Relaxed structures from a DFT study of Re at the Σ7 (21-30)[0001] symmetric tilt grain boundary in hcp Ru

They can include metastable forms and reference structures, such as a clean host or a free molecule. Learned potentials proposed many of the starting structures, and made any amorphous part.

A periodic cell (ReRu107), relaxed in r2SCAN with the first 16 atoms held:
108
Lattice="4.2623 7.1544 0 -4.2623 7.1544 0 0 0 24.4834" pbc="T T T"
Ru 1.066 2.713 0.559
Ru -1.065 4.311 0.594
Ru 1.066 9.867 0.559
Ru -1.065 11.465 0.594
Ru -3.196 7.284 0.99
Ru 1.066 7.285 0.99
Ru -1.065 8.839 1.774
Ru 3.197 8.84 1.774
Ru 1.066 2.329 22.514
Ru 1.066 9.484 22.514
Ru -1.065 6.449 23.426
Ru 3.197 6.448 23.426
Ru 1.066 4.989 23.677
Ru 1.066 12.144 23.677
Ru -1.065 8.812 23.876
Ru 3.197 8.812 23.876
Ru 1.066 4.815 2.068
Ru 1.066 11.969 2.068
Ru -1.065 6.301 2.338
Ru 3.197 6.301 2.338
Ru 1.066 2.235 3.131
Ru 1.066 9.39 3.129
Ru -1.066 3.784 3.301
Ru -1.065 10.939 3.301
Ru -3.196 6.847 3.83
Ru 1.067 6.846 3.832
Ru -1.063 8.363 4.286
Ru 3.197 8.363 4.286
Ru 1.067 4.294 4.774
Ru 1.067 11.447 4.776
Ru -1.065 5.837 5.035
Ru 3.198 5.837 5.035
Ru -3.196 8.881 5.733
Ru 1.067 8.881 5.74
Ru -1.063 3.26 5.987
Ru -1.066 10.414 5.987
Ru -3.196 6.347 6.52
Ru 1.066 6.348 6.517
Ru -1.066 7.869 6.925
Ru 3.199 7.869 6.924
Ru 1.066 3.791 7.444
Ru 1.066 10.944 7.442
Ru -1.064 5.322 7.67
Ru -1.064 12.477 7.67
Ru -3.196 8.399 8.409
Ru 1.066 8.402 8.403
Ru -1.067 2.772 8.674
Ru -1.062 9.926 8.674
Ru -3.195 5.833 9.106
Ru 1.067 5.84 9.104
Ru -1.072 7.357 9.56
Ru 3.205 7.357 9.559
Ru 1.067 3.265 10.152
Ru 1.067 10.413 10.155
Ru -1.064 4.824 10.273
Ru -1.065 11.979 10.273
Re -3.195 7.897 11.163
Ru 1.067 7.884 11.183
Ru -1.061 2.181 11.44
Ru -1.068 9.335 11.44
Ru -3.196 5.517 11.641
Ru 1.067 5.512 11.629
Ru 1.067 2.879 12.85
Ru -1.065 4.457 12.805
Ru 1.067 10.008 12.846
Ru -1.064 11.611 12.805
Ru -1.088 7.038 13.208
Ru 3.22 7.038 13.208
Ru -3.195 5.474 14.024
Ru 1.067 5.486 14.016
Ru -1.063 2.352 14.311
Ru -1.065 9.506 14.312
Ru -3.196 8.022 14.569
Ru 1.066 8.017 14.573
Ru -1.063 4.926 15.375
Ru -1.066 12.081 15.375
Ru 1.067 3.379 15.548
Ru 1.067 10.532 15.547
Ru -1.065 7.469 16.069
Ru 3.199 7.47 16.069
Ru -3.195 5.951 16.532
Ru 1.067 5.953 16.531
Ru -1.064 2.868 17.018
Ru -1.064 10.022 17.018
Ru -3.195 8.48 17.274
Ru 1.067 8.479 17.273
Ru -1.064 5.437 17.984
Ru 3.198 5.436 17.984
Ru 1.067 3.903 18.232
Ru 1.067 11.056 18.231
Ru -1.065 7.969 18.757
Ru 3.197 7.969 18.757
Ru -3.196 6.446 19.167
Ru 1.067 6.447 19.167
Ru -1.065 3.37 19.687
Ru -1.065 10.525 19.687
Ru 1.067 1.839 19.91
Ru 1.067 8.993 19.911
Ru -1.065 5.916 20.642
Ru 3.197 5.916 20.642
Ru 1.066 4.387 20.918
Ru 1.066 11.542 20.918
Ru -1.064 8.476 21.346
Ru 3.198 8.476 21.346
Ru -3.196 6.96 21.796
Ru 1.066 6.96 21.796
Ru -1.064 3.903 22.402
Ru -1.065 11.057 22.402

A periodic cell (ReRu107), relaxed in r2SCAN with the first 16 atoms held:
108
Lattice="4.2623 7.1544 0 -4.2623 7.1544 0 0 0 24.4834" pbc="T T T"
Ru 1.066 2.713 0.559
Ru -1.065 4.311 0.594
Ru 1.066 9.867 0.559
Ru -1.065 11.465 0.594
Ru -3.196 7.284 0.99
Ru 1.066 7.285 0.99
Ru -1.065 8.839 1.774
Ru 3.197 8.84 1.774
Ru 1.066 2.329 22.514
Ru 1.066 9.484 22.514
Ru -1.065 6.449 23.426
Ru 3.197 6.448 23.426
Ru 1.066 4.989 23.677
Ru 1.066 12.144 23.677
Ru -1.065 8.812 23.876
Ru 3.197 8.812 23.876
Ru 1.066 4.814 2.069
Ru 1.066 11.968 2.069
Ru -1.065 6.301 2.34
Ru 3.197 6.301 2.34
Ru 1.066 2.235 3.129
Ru 1.066 9.389 3.129
Ru -1.065 3.783 3.303
Ru -1.065 10.938 3.302
Ru -3.196 6.846 3.832
Ru 1.066 6.846 3.832
Ru -1.065 8.364 4.288
Ru 3.198 8.364 4.288
Ru 1.066 4.292 4.777
Ru 1.066 11.447 4.777
Ru -1.065 5.836 5.033
Ru 3.198 5.836 5.033
Ru -3.196 8.879 5.742
Ru 1.066 8.879 5.742
Ru -1.065 3.259 5.991
Ru -1.065 10.413 5.991
Ru -3.197 6.345 6.515
Ru 1.066 6.345 6.515
Ru -1.065 7.869 6.924
Ru 3.197 7.869 6.926
Ru 1.065 3.79 7.446
Ru 1.066 10.945 7.446
Ru -1.065 5.322 7.67
Ru -1.065 12.476 7.668
Ru -3.197 8.401 8.402
Ru 1.067 8.4 8.402
Ru -1.065 2.772 8.678
Ru -1.065 9.927 8.677
Ru -3.196 5.84 9.102
Ru 1.067 5.84 9.102
Ru -1.065 7.354 9.553
Ru 3.197 7.355 9.555
Ru 1.065 3.255 10.164
Ru 1.067 10.41 10.164
Ru -1.065 4.831 10.272
Ru -1.065 11.981 10.269
Ru -3.196 7.871 11.192
Ru 1.066 7.872 11.192
Ru -1.065 9.326 11.438
Ru -1.065 2.153 11.463
Ru -3.201 5.511 11.631
Ru 1.069 5.511 11.631
Ru 1.074 2.867 12.838
Ru -1.065 4.456 12.794
Ru 1.059 10.022 12.838
Ru -1.066 11.613 12.797
Ru -1.066 7.033 13.245
Re 3.197 7.047 13.236
Ru -3.196 5.47 14.015
Ru 1.067 5.47 14.015
Ru -1.065 2.354 14.294
Ru -1.065 9.507 14.308
Ru -3.203 8.018 14.567
Ru 1.072 8.018 14.567
Ru -1.065 4.927 15.377
Ru -1.065 12.081 15.374
Ru 1.067 3.374 15.546
Ru 1.065 10.529 15.546
Ru -1.065 7.466 16.068
Ru 3.198 7.467 16.061
Ru -3.197 5.954 16.527
Ru 1.067 5.954 16.527
Ru -1.065 2.867 17.018
Ru -1.065 10.02 17.02
Ru -3.198 8.478 17.275
Ru 1.069 8.478 17.275
Ru -1.065 5.439 17.98
Ru 3.197 5.439 17.977
Ru 1.067 3.903 18.229
Ru 1.065 11.057 18.229
Ru -1.065 7.97 18.759
Ru 3.197 7.971 18.765
Ru -3.197 6.447 19.167
Ru 1.067 6.447 19.167
Ru -1.065 3.372 19.685
Ru -1.065 10.526 19.685
Ru 1.067 1.842 19.911
Ru 1.066 8.996 19.911
Ru -1.065 5.916 20.642
Ru 3.197 5.916 20.644
Ru 1.066 4.387 20.918
Ru 1.066 11.541 20.918
Ru -1.065 8.477 21.345
Ru 3.198 8.478 21.344
Ru -3.196 6.96 21.795
Ru 1.065 6.96 21.795
Ru -1.065 3.903 22.402
Ru -1.065 11.057 22.402

A periodic cell (ReRu107), relaxed in r2SCAN with the first 16 atoms held:
108
Lattice="4.2623 7.1544 0 -4.2623 7.1544 0 0 0 24.4834" pbc="T T T"
Ru 1.066 2.713 0.559
Ru -1.065 4.311 0.594
Ru 1.066 9.867 0.559
Ru -1.065 11.465 0.594
Ru -3.196 7.284 0.99
Ru 1.066 7.285 0.99
Ru -1.065 8.839 1.774
Ru 3.197 8.84 1.774
Ru 1.066 2.329 22.514
Ru 1.066 9.484 22.514
Ru -1.065 6.449 23.426
Ru 3.197 6.448 23.426
Ru 1.066 4.989 23.677
Ru 1.066 12.144 23.677
Ru -1.065 8.812 23.876
Ru 3.197 8.812 23.876
Ru 1.066 4.815 2.067
Ru 1.066 11.969 2.067
Ru -1.065 6.301 2.338
Ru 3.197 6.301 2.336
Ru 1.066 2.237 3.128
Ru 1.066 9.391 3.128
Ru -1.065 3.785 3.3
Ru -1.065 10.94 3.3
Ru -3.197 6.847 3.831
Ru 1.067 6.847 3.831
Ru -1.065 8.364 4.286
Ru 3.198 8.365 4.286
Ru 1.066 4.295 4.773
Ru 1.067 11.449 4.773
Ru -1.065 5.837 5.032
Ru 3.197 5.837 5.035
Ru -3.196 8.881 5.737
Ru 1.066 8.881 5.737
Ru -1.065 3.262 5.986
Ru -1.065 10.415 5.985
Ru -3.195 6.349 6.514
Ru 1.064 6.349 6.514
Ru -1.065 7.871 6.921
Ru 3.197 7.872 6.921
Ru 1.067 3.794 7.441
Ru 1.064 10.948 7.441
Ru -1.065 5.325 7.669
Ru -1.065 12.48 7.662
Ru -3.196 8.401 8.397
Ru 1.065 8.401 8.397
Ru -1.065 2.774 8.671
Ru -1.065 9.928 8.673
Ru -3.2 5.839 9.102
Ru 1.071 5.839 9.102
Ru -1.065 7.356 9.553
Ru 3.197 7.364 9.551
Ru 1.066 3.271 10.151
Ru 1.067 10.426 10.152
Ru -1.065 4.821 10.264
Ru -1.065 11.983 10.277
Ru -3.201 7.89 11.174
Ru 1.071 7.89 11.174
Ru -1.065 2.203 11.418
Ru -1.065 9.343 11.419
Ru -3.18 5.518 11.63
Ru 1.049 5.518 11.63
Ru 1.069 2.871 12.838
Ru -1.065 4.471 12.806
Ru 1.063 10.026 12.838
Re -1.065 11.624 12.807
Ru -1.065 7.054 13.191
Ru 3.197 7.056 13.163
Ru -3.19 5.488 14.022
Ru 1.06 5.488 14.023
Ru -1.065 2.361 14.325
Ru -1.065 9.503 14.323
Ru -3.201 8.019 14.573
Ru 1.07 8.019 14.573
Ru -1.065 4.912 15.386
Ru -1.065 12.073 15.374
Ru 1.066 3.38 15.551
Ru 1.065 10.534 15.551
Ru -1.065 7.462 16.076
Ru 3.197 7.469 16.077
Ru -3.199 5.948 16.535
Ru 1.07 5.948 16.536
Ru -1.065 2.866 17.02
Ru -1.065 10.021 17.018
Ru -3.195 8.477 17.276
Ru 1.065 8.477 17.276
Ru -1.065 5.437 17.985
Ru 3.197 5.436 17.992
Ru 1.067 3.901 18.235
Ru 1.065 11.056 18.235
Ru -1.066 7.968 18.759
Ru 3.197 7.968 18.756
Ru -3.195 6.447 19.169
Ru 1.065 6.447 19.169
Ru -1.065 3.369 19.69
Ru -1.065 10.522 19.692
Ru 1.066 1.837 19.913
Ru 1.066 8.992 19.913
Ru -1.065 5.914 20.645
Ru 3.197 5.914 20.641
Ru 1.065 4.386 20.919
Ru 1.067 11.541 20.919
Ru -1.065 8.474 21.348
Ru 3.198 8.475 21.348
Ru -3.197 6.959 21.797
Ru 1.067 6.959 21.797
Ru -1.065 3.903 22.402
Ru -1.065 11.058 22.402
